Relaxed crystal structures

YReB2 (Pnma), relaxed in r2SCAN:
{"group": "Pnma", "cell": {"a": 5.921, "b": 5.291, "c": 6.453}, "sites": [["Y", "4c", 0.0161, 0.25, 0.6622], ["Re", "4c", 0.1805, 0.25, 0.1864], ["B", "8d", 0.3676, 0.0761, 0.4648]]}

YTcB2 (Pnma), relaxed in r2SCAN:
{"group": "Pnma", "cell": {"a": 5.954, "b": 5.278, "c": 6.436}, "sites": [["Y", "4c", 0.0149, 0.25, 0.6605], ["Tc", "4c", 0.1809, 0.25, 0.1853], ["B", "8d", 0.3708, 0.0781, 0.4632]]}

ScTcB2 (Pnma), relaxed in r2SCAN:
{"group": "Pnma", "cell": {"a": 5.708, "b": 5.129, "c": 6.233}, "sites": [["Sc", "4c", 0.0197, 0.25, 0.6673], ["Tc", "4c", 0.1824, 0.25, 0.1856], ["B", "8d", 0.3619, 0.0762, 0.4696]]}

Sc3P (Pnma), relaxed in r2SCAN:
{"group": "Pnma", "cell": {"a": 6.787, "b": 8.437, "c": 5.768}, "sites": [["Sc", "4c", 0.0268, 0.25, 0.1419], ["Sc", "8d", 0.1753, 0.0505, 0.6502], ["P", "4c", 0.3733, 0.25, 0.9278]]}

ScMnB2 (Pnma), relaxed in r2SCAN:
{"group": "Pnma", "cell": {"a": 5.544, "b": 5.065, "c": 6.102}, "sites": [["Sc", "4c", 0.0104, 0.25, 0.6681], ["Mn", "4c", 0.1819, 0.25, 0.1878], ["B", "8d", 0.3629, 0.0791, 0.467]]}

ScMoB2 (Pnma), relaxed in r2SCAN:
{"group": "Pnma", "cell": {"a": 5.776, "b": 5.227, "c": 6.345}, "sites": [["Sc", "4c", 0.02, 0.25, 0.6666], ["Mo", "4c", 0.1825, 0.25, 0.1903], ["B", "8d", 0.3659, 0.0757, 0.4733]]}

Cr3C (Pnma), relaxed in r2SCAN:
{"group": "Pnma", "cell": {"a": 5.195, "b": 6.581, "c": 4.559}, "sites": [["Cr", "4c", 0.0272, 0.25, 0.1538], ["Cr", "8d", 0.1764, 0.0571, 0.6594], ["C", "4c", 0.3744, 0.25, 0.9326]]}

ScTcB2 (Amm2), relaxed in r2SCAN:
{"group": "Amm2", "cell": {"a": 3.098, "b": 3.152, "c": 8.955}, "sites": [["Sc", "2a", 0, 0, 0.155], ["Tc", "2b", 0.5, 0, 0.8644], ["B", "2a", 0, 0, 0.4445], ["B", "2b", 0.5, 0, 0.5436]]}

ScTcB2 (I41md), relaxed in r2SCAN:
{"group": "I4_1md", "cell": {"a": 3.121, "c": 17.965}, "sites": [["Sc", "4a", 0, 0, 0.3953], ["Tc", "4a", 0, 0, -0.0005], ["B", "4a", 0, 0, 0.5397], ["B", "4a", 0, 0, 0.839]]}
